Relaxed structures: Pcca BiGaO3(001) on R-3c Ga2O3(01-12)

1 cell of BiGaO3(001) on 1 of Ga2O3(01-12), with [010] along [2-1-10]; the film is strained by −1.7% and −3.1% in the plane and +3.4% along its normal. The learned potential PET-MAD placed the film on the substrate, for up to three pairs of terminations. DFT then relaxed up to 6 Å on each side of the interface, with the rest of the substrate held and the rest of the film rigid, and the same atoms of each slab alone.

The strained slab of Pcca BiGaO3(001) alone (8 Bi, 8 Ga and 24 O atoms), relaxed in r2SCAN+rVV10:
40
Lattice="4.9855 0 0 0 5.3197 0 0 0 33.6" pbc="T T F"
O 4.524 0.711 6.789
Bi 3.035 1.806 7.807
Ga 0.191 5.021 8.122
O 1.977 5.147 8.444
O 4.325 3.518 8.773
O 4.302 0.886 9.426
O 1.992 2.444 9.943
Bi 2.917 4.36 10.277
Ga 0.421 1.793 10.604
O 0.95 0.332 11.664
O 4.572 3.019 11.706
Ga 0.297 4.349 12.812
Bi 2.789 1.688 13.089
O 3.941 5.165 13.75
O 1.627 3.522 13.758
O 1.627 0.863 14.733
O 3.939 2.504 14.748
Bi 2.789 4.348 15.405
Ga 0.296 1.684 15.683
O 4.596 0.355 16.802
O 0.98 3.015 16.801
Ga 0.295 4.345 17.92
Bi 2.787 1.688 18.201
O 3.947 3.525 18.866
O 1.634 5.166 18.858
O 3.943 0.867 19.852
O 1.631 2.508 19.851
Bi 2.786 4.346 20.513
Ga 0.293 1.689 20.793
O 1.013 0.347 21.879
O 4.633 2.987 21.948
Ga 0.177 4.459 23.004
Bi 2.663 1.715 23.326
O 3.59 5.113 23.653
O 1.281 3.557 24.185
O 1.254 0.866 24.827
O 3.602 2.485 25.162
Ga 0.401 2.365 25.488
Bi 2.538 4.477 25.802
O 1.058 3.374 26.822
